Relaxed structures: HgIn4Sb4S

In HgIn4Sb4S, every In atom was replaced by Al, Sc, Ga or As. Each began in the structure of HgIn4Sb4S, and the atoms and the lattice relaxed within its symmetry.

HgIn4Sb4S (R3m), relaxed in PBEsol (our DFT code):
{"group": "R3m", "cell": {"a": 4.558, "c": 54.911}, "sites": [["Hg", "3a", 0, 0, 0.0003], ["In", "3a", 0, 0, 0.2056], ["In", "3a", 0, 0, 0.4008], ["In", "3a", 0, 0, 0.6075], ["In", "3a", 0, 0, 0.8032], ["S", "3a", 0, 0, 0.6528], ["Sb", "3a", 0, 0, 0.0502], ["Sb", "3a", 0, 0, 0.2568], ["Sb", "3a", 0, 0, 0.4522], ["Sb", "3a", 0, 0, 0.8545]]}

HgAl4Sb4S (R3m), relaxed in PBEsol (our DFT code):
{"group": "R3m", "cell": {"a": 4.333, "c": 52.416}, "sites": [["Al", "3a", 0, 0, 0.2051], ["Al", "3a", 0, 0, 0.4024], ["Al", "3a", 0, 0, 0.6062], ["Al", "3a", 0, 0, 0.8038], ["Hg", "3a", 0, 0, 0.0006], ["S", "3a", 0, 0, 0.6494], ["Sb", "3a", 0, 0, 0.0525], ["Sb", "3a", 0, 0, 0.2559], ["Sb", "3a", 0, 0, 0.4533], ["Sb", "3a", 0, 0, 0.8546]]}

HgAl4Sb4S (R3m), relaxed in r2SCAN (our DFT code):
{"group": "R3m", "cell": {"a": 4.35, "c": 52.706}, "sites": [["Al", "3a", 0, 0, 0.1961], ["Al", "3a", 0, 0, 0.3941], ["Al", "3a", 0, 0, 0.5973], ["Al", "3a", 0, 0, 0.795], ["Hg", "3a", 0, 0, 0.9988], ["S", "3a", 0, 0, 0.3512], ["Sb", "3a", 0, 0, 0.1455], ["Sb", "3a", 0, 0, 0.5466], ["Sb", "3a", 0, 0, 0.7444], ["Sb", "3a", 0, 0, 0.9471]]}

HgAl4Sb4S (R3m), relaxed in mBEEF (VASP):
{"group": "R3m", "cell": {"a": 4.353, "c": 52.664}, "sites": [["Al", "3a", 0, 0, 0.1961], ["Al", "3a", 0, 0, 0.3942], ["Al", "3a", 0, 0, 0.5973], ["Al", "3a", 0, 0, 0.7951], ["Hg", "3a", 0, 0, 0.9983], ["S", "3a", 0, 0, 0.3515], ["Sb", "3a", 0, 0, 0.1455], ["Sb", "3a", 0, 0, 0.5466], ["Sb", "3a", 0, 0, 0.7445], ["Sb", "3a", 0, 0, 0.9471]]}

HgSc4Sb4S (R3m), unstable to distortion according to a learned potential, relaxed in r2SCAN (our DFT code):
{"group": "R3m", "cell": {"a": 4.588, "c": 55.837}, "sites": [["Hg", "3a", 0, 0, 0.9992], ["S", "3a", 0, 0, 0.3479], ["Sb", "3a", 0, 0, 0.1458], ["Sb", "3a", 0, 0, 0.5485], ["Sb", "3a", 0, 0, 0.7431], ["Sb", "3a", 0, 0, 0.9504], ["Sc", "3a", 0, 0, 0.1966], ["Sc", "3a", 0, 0, 0.3913], ["Sc", "3a", 0, 0, 0.5994], ["Sc", "3a", 0, 0, 0.7939]]}

HgSc4Sb4S (R3m), unstable to distortion according to a learned potential, relaxed in mBEEF (VASP):
{"group": "R3m", "cell": {"a": 4.648, "c": 55.881}, "sites": [["Hg", "3a", 0, 0, 0.0018], ["S", "3a", 0, 0, 0.6524], ["Sb", "3a", 0, 0, 0.0499], ["Sb", "3a", 0, 0, 0.2571], ["Sb", "3a", 0, 0, 0.4511], ["Sb", "3a", 0, 0, 0.8541], ["Sc", "3a", 0, 0, 0.2059], ["Sc", "3a", 0, 0, 0.3998], ["Sc", "3a", 0, 0, 0.6088], ["Sc", "3a", 0, 0, 0.8029]]}

HgSc4Sb4S (R3m), unstable to distortion according to a learned potential, relaxed in HSE06 (our DFT code):
{"group": "R3m", "cell": {"a": 4.587, "c": 55.897}, "sites": [["Hg", "3a", 0, 0, 0.9992], ["S", "3a", 0, 0, 0.348], ["Sb", "3a", 0, 0, 0.1458], ["Sb", "3a", 0, 0, 0.5485], ["Sb", "3a", 0, 0, 0.7431], ["Sb", "3a", 0, 0, 0.9505], ["Sc", "3a", 0, 0, 0.1966], ["Sc", "3a", 0, 0, 0.3912], ["Sc", "3a", 0, 0, 0.5994], ["Sc", "3a", 0, 0, 0.7938]]}

HgGa4Sb4S (R3m), relaxed in r2SCAN (our DFT code):
{"group": "R3m", "cell": {"a": 4.32, "c": 52.572}, "sites": [["Ga", "3a", 0, 0, 0.2048], ["Ga", "3a", 0, 0, 0.4032], ["Ga", "3a", 0, 0, 0.6051], ["Ga", "3a", 0, 0, 0.804], ["Hg", "3a", 0, 0, 0.0013], ["S", "3a", 0, 0, 0.6488], ["Sb", "3a", 0, 0, 0.0533], ["Sb", "3a", 0, 0, 0.2552], ["Sb", "3a", 0, 0, 0.4537], ["Sb", "3a", 0, 0, 0.8545]]}

HgGa4Sb4S (R3m), relaxed in HSE06 (our DFT code):
{"group": "R3m", "cell": {"a": 4.324, "c": 52.603}, "sites": [["Ga", "3a", 0, 0, 0.196], ["Ga", "3a", 0, 0, 0.3948], ["Ga", "3a", 0, 0, 0.5968], ["Ga", "3a", 0, 0, 0.7952], ["Hg", "3a", 0, 0, 0.9988], ["S", "3a", 0, 0, 0.351], ["Sb", "3a", 0, 0, 0.1455], ["Sb", "3a", 0, 0, 0.5463], ["Sb", "3a", 0, 0, 0.7448], ["Sb", "3a", 0, 0, 0.9468]]}

HgGa4Sb4S (R3m), held on the lattice of HgIn4Sb4S, relaxed in PBEsol (our DFT code):
{"group": "R3m", "cell": {"a": 4.558, "c": 54.912}, "sites": [["Ga", "3a", 0, 0, 0.1961], ["Ga", "3a", 0, 0, 0.3943], ["Ga", "3a", 0, 0, 0.5972], ["Ga", "3a", 0, 0, 0.795], ["Hg", "3a", 0, 0, 0.9988], ["S", "3a", 0, 0, 0.3515], ["Sb", "3a", 0, 0, 0.1454], ["Sb", "3a", 0, 0, 0.5464], ["Sb", "3a", 0, 0, 0.7445], ["Sb", "3a", 0, 0, 0.947]]}

HgGa4Sb4S (R3m), held on the lattice of HgIn4Sb4S, relaxed in r2SCAN (our DFT code):
{"group": "R3m", "cell": {"a": 4.59, "c": 55.24}, "sites": [["Ga", "3a", 0, 0, 0.2049], ["Ga", "3a", 0, 0, 0.4031], ["Ga", "3a", 0, 0, 0.6054], ["Ga", "3a", 0, 0, 0.804], ["Hg", "3a", 0, 0, 0.0017], ["S", "3a", 0, 0, 0.6478], ["Sb", "3a", 0, 0, 0.0533], ["Sb", "3a", 0, 0, 0.2553], ["Sb", "3a", 0, 0, 0.4538], ["Sb", "3a", 0, 0, 0.8545]]}

HgGa4Sb4S (R3m), held on the lattice of HgIn4Sb4S, relaxed in HSE06 (our DFT code):
{"group": "R3m", "cell": {"a": 4.583, "c": 55.208}, "sites": [["Ga", "3a", 0, 0, 0.196], ["Ga", "3a", 0, 0, 0.3946], ["Ga", "3a", 0, 0, 0.5969], ["Ga", "3a", 0, 0, 0.7951], ["Hg", "3a", 0, 0, 0.9984], ["S", "3a", 0, 0, 0.352], ["Sb", "3a", 0, 0, 0.1455], ["Sb", "3a", 0, 0, 0.5463], ["Sb", "3a", 0, 0, 0.7447], ["Sb", "3a", 0, 0, 0.9468]]}
